Relaxed point defects in Hg4S3Se (P3121)

Each is one defect in a periodic cell, named by the atoms that it adds and removes. Nearby atoms may have rearranged, and its site needn't be the most stable one. Unless it was free, the lattice is the bulk crystal's, which may come from another functional.

One Hg vacancy (Hg35S27Se9), relaxed in r2SCAN:
71
Lattice="8.6252 0 -9.7139 -4.3126 7.4697 -9.7139 8.6252 14.9394 -9.7139" pbc="T T T"
Se 9.705 16.929 -24.29
Hg 9.137 14.037 -22.658
Hg 11.366 17.756 -22.644
S 8.474 18.641 -21.081
S 10.593 14.967 -21.018
Se 6.341 14.791 -20.882
S 8.361 11.263 -20.716
Hg 11.312 12.16 -19.496
Hg 7.001 19.588 -19.487
Hg 4.836 8.393 -19.389
Hg 4.728 15.91 -19.401
Hg 9.149 15.939 -19.406
Hg 13.45 15.917 -19.382
Hg 6.976 11.666 -18.768
S 3.157 9.15 -17.897
S 14.066 12.967 -17.932
Se 9.75 12.998 -17.753
S 3.228 16.747 -17.779
S 11.892 16.716 -17.768
S 7.607 16.766 -17.794
Se 5.357 20.429 -17.844
S 7.688 9.036 -17.74
S 5.551 12.102 -16.857
Hg 3.142 7.451 -16.252
Hg 13.952 11.263 -16.285
Hg 7.622 7.273 -16.19
Hg 11.843 14.944 -16.189
Hg 3.104 15.006 -16.164
Hg 5.312 18.613 -16.158
Hg 9.741 11.127 -16.127
Hg 7.642 15.118 -16.105
Se 5.464 10.357 -15.503
S 3.312 5.744 -14.614
S 11.925 13.158 -14.623
S 7.56 5.625 -14.51
S 9.763 9.363 -14.542
S 1.091 9.466 -14.531
S 3.07 13.297 -14.526
S 7.746 13.367 -14.532
S 5.434 16.898 -14.523
Hg 6.969 10.763 -13.498
Hg 0.553 6.452 -13.022
Hg 4.856 6.589 -13.018
Hg 2.614 10.321 -12.954
Hg 4.718 14.027 -13.002
Hg 7.001 2.753 -12.916
Hg 9.116 6.422 -12.891
Hg 11.274 10.194 -12.913
Hg 9.281 14.067 -12.879
Hg -1.632 10.327 -12.688
S 6.299 7.61 -11.451
S 8.329 11.135 -11.527
Se 2.135 7.431 -11.389
S 4.15 11.212 -11.406
Se 6.346 14.937 -11.375
S 8.497 3.699 -11.315
S 4.203 3.763 -11.317
S -2.221 7.486 -11.22
Hg 6.916 12.118 -9.893
Hg 6.989 4.624 -9.754
Hg 4.855 8.475 -9.77
Hg 2.707 4.69 -9.72
Hg 0.592 8.347 -9.689
S 1.145 5.486 -8.113
Se 5.412 5.566 -8.11
S 3.312 9.213 -8.105
Hg 1.123 3.786 -6.458
Hg 3.2 7.481 -6.469
Hg 5.359 3.728 -6.437
Se 1.187 1.979 -4.763
S 3.261 5.746 -4.833
